Relaxed crystal structures

MnUO4(CO3) (P2), relaxed in r2SCAN+rVV10:
{"group": "P2", "cell": {"a": 4.874, "b": 8.547, "c": 19.344, "beta": 92.39}, "sites": [["Mn", "1a", 0, 0, 0], ["Mn", "1a", 0, 0.3332, 0], ["Mn", "1a", 0, 0.667, 0], ["Mn", "1c", 0.5, 0.1674, 0], ["Mn", "1c", 0.5, 0.5001, 0], ["Mn", "1c", 0.5, 0.834, 0], ["O", "2e", 0.6733, 0.0005, 0.0491], ["O", "2e", 0.6741, 0.3333, 0.0497], ["O", "2e", 0.6737, 0.6672, 0.0496], ["O", "2e", 0.1743, 0.1671, 0.0496], ["O", "2e", 0.1752, 0.5003, 0.0491], ["O", "2e", 0.1744, 0.8334, 0.0496], ["U", "2e", 0.9632, -0.0027, 0.2682], ["U", "2e", 0.9607, 0.4974, 0.2682], ["O", "2e", 0.9529, 0.0005, 0.1776], ["O", "2e", 0.9408, 0.5006, 0.1776], ["O", "2e", 0.9768, -0.0024, 0.3594], ["O", "2e", 0.9773, 0.4976, 0.3593], ["C", "2e", 0.4622, 0.1889, 0.2669], ["C", "2e", 0.4613, 0.6889, 0.2669], ["O", "2e", 0.463, 0.038, 0.2694], ["O", "2e", 0.4613, 0.538, 0.2694], ["O", "2e", 0.2276, 0.2544, 0.2653], ["O", "2e", 0.6961, 0.2546, 0.2653], ["O", "2e", 0.2268, 0.7546, 0.2653], ["O", "2e", 0.6953, 0.7544, 0.2653], ["U", "1d", 0.5, 0.25, 0.5], ["U", "1d", 0.5, 0.75, 0.5], ["C", "1b", 0, 0.442, 0.5], ["C", "1b", 0, 0.942, 0.5], ["O", "1b", 0, 0.2909, 0.5], ["O", "1b", 0, 0.7909, 0.5], ["O", "2e", 0.2347, 0.5073, 0.5], ["O", "2e", 0.2347, 0.0073, 0.5], ["O", "2e", 0.515, 0.2512, 0.5912], ["O", "2e", 0.5151, 0.7512, 0.5912]]}
